Relaxed surfaces of Mg4Zn3O7 (P63)

Miller indices refer to the conventional cell with roughly a = 8.7 Å, c = 5.1 Å. A slab's termination, or an adsorbate's site, needn't be the most stable one. Unless it was free, the lattice is the bulk crystal's, which may come from another functional.

A (12-30) slab (24 Mg, 42 O and 18 Zn atoms), relaxed in r2SCAN:
84
Lattice="5.1414 0 0 0 22.7979 0 0 0 20.9415" pbc="T T F"
O 1.972 3.257 7.226
O 1.969 6.513 7.216
O 1.949 9.76 7.2
O 1.946 16.291 7.224
O 1.956 19.54 7.236
O 1.948 13.047 7.256
Mg 0.095 22.795 7.348
O 1.962 22.787 7.259
Mg 0.076 9.742 7.378
Mg 0.079 16.323 7.387
Zn 0.162 3.256 7.529
Zn 0.156 6.505 7.537
Mg 0.084 13.02 7.46
Zn 0.14 19.544 7.566
Mg 2.565 1.626 8.027
Mg 2.564 4.885 8.023
Zn 2.536 8.147 8.04
Zn 2.523 11.395 8.021
Zn 2.529 17.905 8.048
O 4.534 1.614 8.138
O 4.523 11.367 8.101
Mg 2.556 14.68 8.056
O 4.525 14.683 8.093
Mg 2.562 21.16 8.061
O 4.512 4.878 8.164
O 4.528 8.133 8.16
O 4.518 17.914 8.186
O 4.53 21.196 8.158
O 1.964 1.627 9.964
O 1.974 4.893 9.96
O 1.952 8.125 10.011
O 1.95 11.388 9.991
Zn 5.118 11.379 10.043
O 1.956 14.667 9.97
Zn 5.12 14.668 10.043
O 1.932 17.914 10.037
O 1.953 21.183 9.985
Mg 5.134 1.638 10.056
Zn 0.001 4.885 10.11
Mg 5.127 8.135 10.061
Mg 5.1 17.911 10.098
Mg 5.125 21.175 10.085
Zn 2.571 3.257 10.831
Mg 2.529 13.03 10.843
Mg 2.556 0.008 10.88
O 4.522 0.017 10.93
Mg 2.564 6.504 10.885
Mg 2.554 9.765 10.856
O 4.503 13.026 10.904
Zn 2.55 16.272 10.899
Zn 2.547 19.561 10.898
O 4.544 3.249 10.982
O 4.535 6.515 10.978
O 4.524 9.757 10.956
O 4.526 16.273 10.971
O 4.52 19.552 10.951
O 1.957 0.009 12.781
O 1.941 3.264 12.777
O 1.963 6.528 12.803
O 1.959 9.744 12.784
O 1.947 13.026 12.755
O 1.955 16.257 12.848
O 1.953 19.573 12.84
Mg 5.134 3.257 12.919
Mg 5.135 6.516 12.914
Mg 5.133 9.78 12.881
Zn 5.1 13.035 12.894
Mg 5.127 16.26 12.886
Zn 5.094 19.545 12.92
Zn 5.107 22.793 12.902
Zn 2.726 1.637 13.404
Zn 2.732 4.886 13.412
Zn 2.71 11.396 13.375
Mg 2.655 17.92 13.482
Mg 2.665 8.145 13.593
Mg 2.65 14.617 13.554
Mg 2.646 21.198 13.563
O 4.539 1.629 13.726
O 4.542 4.885 13.716
O 4.533 8.153 13.683
O 4.526 11.4 13.706
O 4.517 14.649 13.717
O 4.519 17.893 13.685
O 4.52 21.18 13.741

A (12-30) slab with H added as an adsorbate (1 H, 24 Mg, 42 O and 18 Zn atoms, net moment 0.5 μB), relaxed in r2SCAN with the first 42 atoms held:
85
Lattice="5.1414 0 0 0 22.7979 0 0 0 20.9415" pbc="T T F"
O 1.972 3.257 5.976
O 1.969 6.513 5.966
O 1.949 9.76 5.95
O 1.948 13.047 6.006
O 1.946 16.291 5.974
O 1.956 19.54 5.986
O 1.962 22.787 6.009
Mg 0.076 9.742 6.128
Mg 0.079 16.323 6.137
Mg 0.095 22.795 6.098
Mg 0.084 13.02 6.21
Zn 0.162 3.256 6.279
Zn 0.156 6.505 6.287
Zn 0.14 19.544 6.316
Mg 2.565 1.626 6.777
Mg 2.564 4.885 6.773
Zn 2.536 8.147 6.79
Zn 2.523 11.395 6.771
Mg 2.556 14.68 6.806
O 4.525 14.683 6.843
Zn 2.529 17.905 6.798
Mg 2.562 21.16 6.811
O 4.534 1.614 6.888
O 4.512 4.878 6.914
O 4.528 8.133 6.91
O 4.523 11.367 6.851
O 4.518 17.914 6.936
O 4.53 21.196 6.908
O 1.964 1.627 8.714
O 1.974 4.893 8.71
O 1.95 11.388 8.741
O 1.956 14.667 8.72
O 1.953 21.183 8.735
Mg 5.134 1.638 8.806
O 1.952 8.125 8.761
Mg 5.127 8.135 8.811
Zn 5.118 11.379 8.793
Zn 5.12 14.668 8.793
O 1.932 17.914 8.787
Mg 5.1 17.911 8.848
Mg 5.125 21.175 8.835
Zn 0.001 4.885 8.86
Mg 2.553 0.007 9.649
Zn 2.569 3.259 9.586
Mg 2.562 6.504 9.637
Mg 2.553 9.764 9.61
Mg 2.526 13.03 9.606
O 4.525 0.008 9.696
O 4.542 3.246 9.734
O 4.533 6.516 9.729
O 4.523 9.76 9.709
O 4.504 13.035 9.666
Zn 2.541 16.276 9.659
O 4.526 16.291 9.744
O 4.526 19.541 9.724
Zn 2.538 19.555 9.652
O 1.933 3.257 11.534
O 1.953 9.749 11.539
O 1.945 13.046 11.526
O 1.956 6.529 11.556
Mg 5.125 9.781 11.635
Mg 0.011 16.186 11.596
O 1.968 16.282 11.62
O 1.974 19.552 11.6
Zn 0.005 19.675 11.586
O 1.954 22.782 11.559
Zn 5.101 0.003 11.672
Mg 5.124 3.257 11.673
Mg 5.127 6.517 11.667
Zn 5.094 13.033 11.656
Zn 2.697 11.401 12.139
Zn 2.708 1.632 12.174
Zn 2.721 4.885 12.167
Mg 2.656 8.146 12.349
O 4.524 8.155 12.437
Mg 2.636 14.626 12.371
Mg 2.534 17.923 12.448
Mg 2.628 21.188 12.398
O 4.526 1.628 12.487
O 4.533 4.885 12.467
O 4.517 11.403 12.461
O 4.511 14.655 12.496
O 4.531 17.895 12.511
O 4.514 21.175 12.535
H 4.855 17.962 13.425

A (12-30) slab with H added as an adsorbate (1 H, 24 Mg, 42 O and 18 Zn atoms, net moment 0.5 μB), relaxed in r2SCAN with the first 42 atoms held:
85
Lattice="5.1414 0 0 0 22.7979 0 0 0 20.9415" pbc="T T F"
O 1.972 3.257 5.976
O 1.969 6.513 5.966
O 1.949 9.76 5.95
O 1.948 13.047 6.006
O 1.946 16.291 5.974
O 1.956 19.54 5.986
O 1.962 22.787 6.009
Mg 0.076 9.742 6.128
Mg 0.079 16.323 6.137
Mg 0.095 22.795 6.098
Mg 0.084 13.02 6.21
Zn 0.162 3.256 6.279
Zn 0.156 6.505 6.287
Zn 0.14 19.544 6.316
Mg 2.565 1.626 6.777
Mg 2.564 4.885 6.773
Zn 2.536 8.147 6.79
Zn 2.523 11.395 6.771
Mg 2.556 14.68 6.806
O 4.525 14.683 6.843
Zn 2.529 17.905 6.798
Mg 2.562 21.16 6.811
O 4.534 1.614 6.888
O 4.512 4.878 6.914
O 4.528 8.133 6.91
O 4.523 11.367 6.851
O 4.518 17.914 6.936
O 4.53 21.196 6.908
O 1.964 1.627 8.714
O 1.974 4.893 8.71
O 1.95 11.388 8.741
O 1.956 14.667 8.72
O 1.953 21.183 8.735
Mg 5.134 1.638 8.806
O 1.952 8.125 8.761
Mg 5.127 8.135 8.811
Zn 5.118 11.379 8.793
Zn 5.12 14.668 8.793
O 1.932 17.914 8.787
Mg 5.1 17.911 8.848
Mg 5.125 21.175 8.835
Zn 0.001 4.885 8.86
Mg 2.545 0.012 9.647
Zn 2.568 3.261 9.599
Mg 2.562 6.506 9.637
Mg 2.554 9.764 9.608
Mg 2.529 13.028 9.595
O 4.524 0.01 9.706
O 4.534 6.514 9.73
O 4.523 9.757 9.707
O 4.503 13.029 9.656
Zn 2.548 16.269 9.669
O 4.53 16.282 9.742
Zn 2.53 19.554 9.665
O 4.527 19.56 9.739
O 4.546 3.239 9.75
H 4.131 21.116 11.141
O 1.955 9.743 11.535
O 1.945 13.025 11.507
Zn 0.036 0.194 11.619
O 1.939 3.249 11.551
O 1.958 6.531 11.555
Mg 5.13 9.777 11.631
Zn 5.098 13.022 11.643
O 1.96 16.264 11.629
Zn 0.054 19.329 11.646
O 1.984 19.569 11.632
O 1.971 22.787 11.566
Mg 5.127 3.288 11.69
Mg 5.129 6.526 11.667
Mg 5.13 16.22 11.656
Zn 2.707 11.392 12.13
O 4.38 21.173 12.085
Zn 2.718 4.89 12.178
Zn 2.7 1.637 12.262
Mg 2.645 14.606 12.328
Mg 2.654 17.906 12.345
Mg 2.66 8.146 12.352
O 4.527 8.158 12.441
O 4.53 4.905 12.481
O 4.523 11.394 12.46
O 4.512 14.625 12.487
O 4.525 17.834 12.526
O 4.529 1.673 12.559
Mg 2.445 21.2 12.594

A (12-30) slab (24 Mg, 42 O and 18 Zn atoms), relaxed in HSE06+D4 with the first 42 atoms held:
84
Lattice="5.1414 0 0 0 22.7979 0 0 0 20.9415" pbc="T T F"
O 1.972 3.257 5.976
O 1.969 6.513 5.966
O 1.949 9.76 5.95
O 1.948 13.047 6.006
O 1.946 16.291 5.974
O 1.956 19.54 5.986
O 1.962 22.787 6.009
Mg 0.076 9.742 6.128
Mg 0.079 16.323 6.137
Mg 0.095 22.795 6.098
Mg 0.084 13.02 6.21
Zn 0.162 3.256 6.279
Zn 0.156 6.505 6.287
Zn 0.14 19.544 6.316
Mg 2.565 1.626 6.777
Mg 2.564 4.885 6.773
Zn 2.536 8.147 6.79
Zn 2.523 11.395 6.771
Mg 2.556 14.68 6.806
O 4.525 14.683 6.843
Zn 2.529 17.905 6.798
Mg 2.562 21.16 6.811
O 4.534 1.614 6.888
O 4.512 4.878 6.914
O 4.528 8.133 6.91
O 4.523 11.367 6.851
O 4.518 17.914 6.936
O 4.53 21.196 6.908
O 1.964 1.627 8.714
O 1.974 4.893 8.71
O 1.95 11.388 8.741
O 1.956 14.667 8.72
O 1.953 21.183 8.735
Mg 5.134 1.638 8.806
O 1.952 8.125 8.761
Mg 5.127 8.135 8.811
Zn 5.118 11.379 8.793
Zn 5.12 14.668 8.793
O 1.932 17.914 8.787
Mg 5.1 17.911 8.848
Mg 5.125 21.175 8.835
Zn 0.001 4.885 8.86
Mg 2.56 0.008 9.609
Zn 2.574 3.256 9.568
Mg 2.567 6.505 9.614
Mg 2.556 9.764 9.588
Mg 2.527 13.023 9.602
O 4.496 13.024 9.646
Zn 2.552 19.559 9.633
O 4.52 0.017 9.66
O 4.545 3.246 9.715
O 4.529 6.518 9.708
O 4.518 9.753 9.689
Zn 2.549 16.28 9.661
O 4.528 16.278 9.726
O 4.523 19.552 9.684
O 1.963 0.007 11.505
O 1.94 3.264 11.511
O 1.959 6.526 11.521
O 1.953 9.742 11.506
O 1.95 13.024 11.502
Zn 5.114 0.001 11.628
Mg 5.137 3.26 11.641
Mg 5.136 6.516 11.634
Mg 5.131 9.772 11.603
Zn 5.1 13.027 11.63
O 1.953 16.263 11.607
O 1.957 19.57 11.576
Mg 5.124 16.265 11.65
Zn 5.101 19.549 11.654
Zn 2.721 1.637 12.136
Zn 2.727 4.888 12.14
Zn 2.703 11.386 12.115
Mg 2.659 17.928 12.223
Mg 2.667 8.141 12.283
Mg 2.653 14.617 12.282
Mg 2.652 21.198 12.269
O 4.538 1.636 12.436
O 4.542 4.887 12.42
O 4.525 8.148 12.39
O 4.522 11.386 12.42
O 4.511 14.644 12.446
O 4.515 17.901 12.421
O 4.515 21.187 12.454

A (12-30) slab with H added as an adsorbate (1 H, 24 Mg, 42 O and 18 Zn atoms), relaxed in HSE06+D4 with the first 42 atoms held:
85
Lattice="5.1414 0 0 0 22.7979 0 0 0 20.9415" pbc="T T F"
O 1.972 3.257 5.976
O 1.969 6.513 5.966
O 1.949 9.76 5.95
O 1.948 13.047 6.006
O 1.946 16.291 5.974
O 1.956 19.54 5.986
O 1.962 22.787 6.009
Mg 0.076 9.742 6.128
Mg 0.079 16.323 6.137
Mg 0.095 22.795 6.098
Mg 0.084 13.02 6.21
Zn 0.162 3.256 6.279
Zn 0.156 6.505 6.287
Zn 0.14 19.544 6.316
Mg 2.565 1.626 6.777
Mg 2.564 4.885 6.773
Zn 2.536 8.147 6.79
Zn 2.523 11.395 6.771
Mg 2.556 14.68 6.806
O 4.525 14.683 6.843
Zn 2.529 17.905 6.798
Mg 2.562 21.16 6.811
O 4.534 1.614 6.888
O 4.512 4.878 6.914
O 4.528 8.133 6.91
O 4.523 11.367 6.851
O 4.518 17.914 6.936
O 4.53 21.196 6.908
O 1.964 1.627 8.714
O 1.974 4.893 8.71
O 1.95 11.388 8.741
O 1.956 14.667 8.72
O 1.953 21.183 8.735
Mg 5.134 1.638 8.806
O 1.952 8.125 8.761
Mg 5.127 8.135 8.811
Zn 5.118 11.379 8.793
Zn 5.12 14.668 8.793
O 1.932 17.914 8.787
Mg 5.1 17.911 8.848
Mg 5.125 21.175 8.835
Zn 0.001 4.885 8.86
Mg 2.558 0.013 9.624
Zn 2.571 3.261 9.572
Mg 2.564 6.505 9.616
Mg 2.554 9.761 9.59
Mg 2.527 13.02 9.606
Zn 2.545 19.558 9.628
O 4.523 0.005 9.68
O 4.543 3.24 9.722
O 4.528 6.519 9.713
O 4.517 9.759 9.694
O 4.498 13.039 9.659
Zn 2.544 16.277 9.657
O 4.529 16.299 9.749
O 4.532 19.539 9.716
O 1.931 3.259 11.519
O 1.952 6.527 11.527
O 1.947 9.747 11.512
O 1.95 13.041 11.515
O 1.964 22.785 11.53
Zn 5.113 0.013 11.646
Mg 5.126 3.261 11.648
Mg 5.128 6.516 11.64
Mg 5.124 9.772 11.611
Zn 5.1 13.021 11.639
Mg 0.02 16.174 11.592
O 1.97 16.273 11.622
O 1.985 19.556 11.592
Zn 0.019 19.675 11.572
Zn 2.692 11.385 12.126
Zn 2.707 1.641 12.157
Zn 2.715 4.89 12.153
Mg 2.659 8.141 12.291
Mg 2.649 14.612 12.34
Mg 2.647 21.201 12.348
O 4.531 4.886 12.43
O 4.519 8.151 12.4
O 4.515 11.392 12.43
Mg 2.563 17.921 12.369
O 4.527 1.633 12.454
O 4.515 14.65 12.478
O 4.542 17.887 12.507
O 4.521 21.177 12.505
H 4.837 17.948 13.426

A (12-30) slab with H added as an adsorbate (1 H, 24 Mg, 42 O and 18 Zn atoms, net moment 1 μB), relaxed in HSE06+D4 with the first 42 atoms held:
85
Lattice="5.1414 0 0 0 22.7979 0 0 0 20.9415" pbc="T T F"
O 1.972 3.257 5.976
O 1.969 6.513 5.966
O 1.949 9.76 5.95
O 1.948 13.047 6.006
O 1.946 16.291 5.974
O 1.956 19.54 5.986
O 1.962 22.787 6.009
Mg 0.076 9.742 6.128
Mg 0.079 16.323 6.137
Mg 0.095 22.795 6.098
Mg 0.084 13.02 6.21
Zn 0.162 3.256 6.279
Zn 0.156 6.505 6.287
Zn 0.14 19.544 6.316
Mg 2.565 1.626 6.777
Mg 2.564 4.885 6.773
Zn 2.536 8.147 6.79
Zn 2.523 11.395 6.771
Mg 2.556 14.68 6.806
O 4.525 14.683 6.843
Zn 2.529 17.905 6.798
Mg 2.562 21.16 6.811
O 4.534 1.614 6.888
O 4.512 4.878 6.914
O 4.528 8.133 6.91
O 4.523 11.367 6.851
O 4.518 17.914 6.936
O 4.53 21.196 6.908
O 1.964 1.627 8.714
O 1.974 4.893 8.71
O 1.95 11.388 8.741
O 1.956 14.667 8.72
O 1.953 21.183 8.735
Mg 5.134 1.638 8.806
O 1.952 8.125 8.761
Mg 5.127 8.135 8.811
Zn 5.118 11.379 8.793
Zn 5.12 14.668 8.793
O 1.932 17.914 8.787
Mg 5.1 17.911 8.848
Mg 5.125 21.175 8.835
Zn 0.001 4.885 8.86
Mg 2.555 0.002 9.633
Zn 2.571 3.256 9.574
Mg 2.565 6.505 9.618
Mg 2.554 9.765 9.593
Mg 2.525 13.032 9.602
O 4.496 13.031 9.645
Zn 2.541 19.549 9.649
O 4.52 0.011 9.67
O 4.542 3.244 9.715
O 4.528 6.518 9.709
O 4.517 9.755 9.689
Zn 2.538 16.286 9.669
O 4.525 16.293 9.725
O 4.527 19.542 9.696
O 1.932 3.252 11.518
O 1.954 6.526 11.527
O 1.947 9.752 11.512
O 1.943 13.055 11.513
O 1.956 22.769 11.539
Zn 5.1 -0.002 11.644
Mg 5.126 3.255 11.644
Mg 5.129 6.516 11.638
Mg 5.123 9.777 11.607
Zn 5.09 13.035 11.634
Mg 5.14 16.203 11.582
O 1.952 16.299 11.6
O 1.965 19.531 11.569
Zn 5.14 19.647 11.567
Zn 2.716 4.882 12.146
Zn 2.687 11.406 12.117
Zn 2.7 1.619 12.154
Mg 2.66 8.146 12.289
Mg 2.624 14.65 12.339
O 4.522 1.631 12.44
O 4.532 4.885 12.42
O 4.519 8.151 12.392
O 4.51 11.395 12.415
O 4.494 14.659 12.443
Mg 2.617 21.158 12.364
Mg 2.488 17.927 12.53
O 4.498 17.896 12.471
O 4.496 21.171 12.47
H 4.857 17.952 13.37
